Relaxed structures from a DFT study of the Σ19 (32-50)[0001] symmetric tilt grain boundary in hcp Ru

They can include metastable forms and reference structures, such as a clean host or a free molecule. Learned potentials proposed many of the starting structures, and made any amorphous part.

The cleaved cell (Ru98, net moment 0.6 μB), relaxed in r2SCAN under constraints:
98
Lattice="4.2623 0 0 0 11.7869 0 0 0 39.7506" pbc="T T F"
Ru 3.197 8.31 6.933
Ru 1.066 6.745 7.039
Ru 3.197 3.695 7.373
Ru 1.066 2.113 7.544
Ru 3.197 10.739 7.924
Ru 1.066 9.239 8.075
Ru 3.197 6.124 8.4
Ru 1.066 4.596 8.559
Ru 3.197 1.456 8.88
Ru 1.066 11.729 9.099
Ru 3.197 8.633 9.478
Ru 1.066 7.093 9.628
Ru 3.197 3.956 9.964
Ru 1.066 2.409 10.123
Ru 3.197 11.088 10.537
Ru 1.066 9.551 10.749
Ru 3.197 6.45 11.082
Ru 1.066 4.901 11.228
Ru 3.197 1.771 11.557
Ru 1.066 0.224 11.782
Ru 3.197 8.935 12.208
Ru 1.066 7.386 12.35
Ru 3.197 4.265 12.639
Ru 1.066 2.704 12.789
Ru 3.197 11.412 13.223
Ru 1.066 9.872 13.493
Ru 3.197 6.772 13.785
Ru 1.066 5.202 13.886
Ru 3.197 2.07 14.19
Ru 1.066 0.521 14.534
Ru 3.197 9.251 14.932
Ru 1.066 7.71 15.056
Ru 3.197 4.562 15.281
Ru 1.066 3.021 15.387
Ru 3.197 11.67 16.011
Ru 1.066 10.149 16.226
Ru 1.066 5.503 16.546
Ru 3.197 7.069 16.471
Ru 3.197 2.401 16.755
Ru 1.066 0.825 17.247
Ru 3.197 9.536 17.717
Ru 1.066 7.985 17.798
Ru 3.197 4.85 17.916
Ru 1.066 3.321 17.962
Ru 3.197 0.087 18.945
Ru 1.066 10.451 19.092
Ru 1.066 5.731 19.196
Ru 3.197 7.291 19.184
Ru 3.197 2.438 19.27
Ru 1.066 3.417 20.479
Ru 3.197 4.956 20.505
Ru 1.066 8.08 20.54
Ru 3.197 9.695 20.564
Ru 1.066 0.881 20.93
Ru 3.197 2.496 21.698
Ru 1.066 5.63 21.848
Ru 3.197 7.198 21.892
Ru 1.066 10.275 22.12
Ru 3.197 11.775 22.321
Ru 1.066 3.182 23.045
Ru 3.197 4.713 23.117
Ru 1.066 7.843 23.31
Ru 3.197 9.376 23.422
Ru 1.066 0.662 23.798
Ru 3.197 2.214 24.224
Ru 1.066 5.349 24.505
Ru 3.197 6.918 24.603
Ru 1.066 10.005 24.864
Ru 3.197 11.539 25.092
Ru 1.066 2.839 25.63
Ru 3.197 4.386 25.76
Ru 1.066 7.554 26.003
Ru 3.197 9.098 26.135
Ru 1.066 0.357 26.563
Ru 3.197 1.916 26.835
Ru 1.066 5.04 27.16
Ru 3.197 6.602 27.281
Ru 1.066 9.687 27.594
Ru 3.197 11.225 27.824
Ru 1.066 2.55 28.259
Ru 3.197 4.103 28.417
Ru 1.066 7.209 28.71
Ru 3.197 8.749 28.856
Ru 1.066 0.086 29.253
Ru 3.197 1.621 29.495
Ru 1.066 4.741 29.864
Ru 3.197 6.299 30.012
Ru 1.066 9.382 30.282
Ru 3.197 10.911 30.51
Ru 1.066 2.267 30.919
Ru 3.197 3.77 31.11
Ru 1.066 6.921 31.397
Ru 3.197 8.469 31.555
Ru 1.066 11.398 31.892
Ru 3.197 1.257 32.057
Ru 1.066 4.446 32.446
Ru 3.197 5.987 32.584
Ru 1.066 9.241 32.818

The cleaved cell (Ru98, net moment 2.3 μB), relaxed in r2SCAN under constraints:
98
Lattice="4.2623 0 0 0 11.7869 0 0 0 39.7506" pbc="T T F"
Ru 1.066 4.467 6.504
Ru 3.197 8.279 7.36
Ru 1.066 6.635 7.451
Ru 3.197 3.707 7.746
Ru 1.066 2.14 7.95
Ru 3.197 10.724 8.328
Ru 1.066 9.247 8.499
Ru 3.197 6.112 8.817
Ru 1.066 4.575 9.021
Ru 3.197 1.474 9.279
Ru 1.066 11.741 9.504
Ru 3.197 8.638 9.906
Ru 1.066 7.101 10.077
Ru 3.197 3.953 10.426
Ru 1.066 2.402 10.549
Ru 3.197 11.09 10.955
Ru 1.066 9.552 11.167
Ru 3.197 6.451 11.502
Ru 1.066 4.902 11.682
Ru 3.197 1.762 11.969
Ru 1.066 0.221 12.202
Ru 3.197 8.94 12.629
Ru 1.066 7.385 12.767
Ru 3.197 4.265 13.07
Ru 1.066 2.7 13.211
Ru 3.197 11.412 13.65
Ru 1.066 9.872 13.92
Ru 3.197 6.772 14.212
Ru 1.066 5.202 14.314
Ru 3.197 2.07 14.617
Ru 1.066 0.521 14.961
Ru 3.197 9.251 15.359
Ru 1.066 7.71 15.483
Ru 3.197 4.562 15.708
Ru 1.066 3.021 15.815
Ru 3.197 11.67 16.438
Ru 1.066 10.149 16.653
Ru 3.197 7.069 16.898
Ru 1.066 5.503 16.974
Ru 3.197 2.401 17.182
Ru 1.066 0.825 17.674
Ru 3.197 9.536 18.144
Ru 1.066 7.985 18.225
Ru 3.197 4.85 18.343
Ru 1.066 3.321 18.389
Ru 3.197 0.087 19.372
Ru 1.066 10.451 19.519
Ru 1.066 5.731 19.624
Ru 3.197 7.291 19.611
Ru 3.197 2.438 19.697
Ru 1.066 3.417 20.906
Ru 3.197 4.956 20.932
Ru 1.066 8.08 20.967
Ru 3.197 9.695 20.991
Ru 1.066 0.881 21.357
Ru 3.197 2.496 22.125
Ru 1.066 5.63 22.276
Ru 3.197 7.198 22.319
Ru 1.066 10.275 22.547
Ru 3.197 11.775 22.748
Ru 1.066 3.182 23.472
Ru 3.197 4.713 23.544
Ru 1.066 7.843 23.737
Ru 3.197 9.376 23.849
Ru 1.066 0.662 24.226
Ru 3.197 2.214 24.651
Ru 1.066 5.349 24.932
Ru 3.197 6.918 25.03
Ru 1.066 10.005 25.292
Ru 3.197 11.539 25.519
Ru 1.066 2.839 26.058
Ru 3.197 4.386 26.187
Ru 1.066 7.554 26.431
Ru 3.197 9.098 26.562
Ru 1.066 0.356 26.985
Ru 3.197 1.916 27.253
Ru 1.066 5.027 27.61
Ru 3.197 6.594 27.701
Ru 1.066 9.695 28.022
Ru 3.197 11.237 28.26
Ru 1.066 2.54 28.689
Ru 3.197 4.085 28.846
Ru 1.066 7.22 29.122
Ru 3.197 8.741 29.278
Ru 1.066 0.093 29.701
Ru 3.197 1.621 29.906
Ru 1.066 4.746 30.281
Ru 3.197 6.347 30.379
Ru 1.066 9.338 30.715
Ru 3.197 10.89 30.938
Ru 1.066 2.281 31.325
Ru 3.197 3.814 31.618
Ru 1.066 6.862 31.812
Ru 3.197 8.481 32.003
Ru 1.066 11.392 32.322
Ru 3.197 1.274 32.429
Ru 3.197 5.774 32.85
Ru 1.066 9.254 33.246
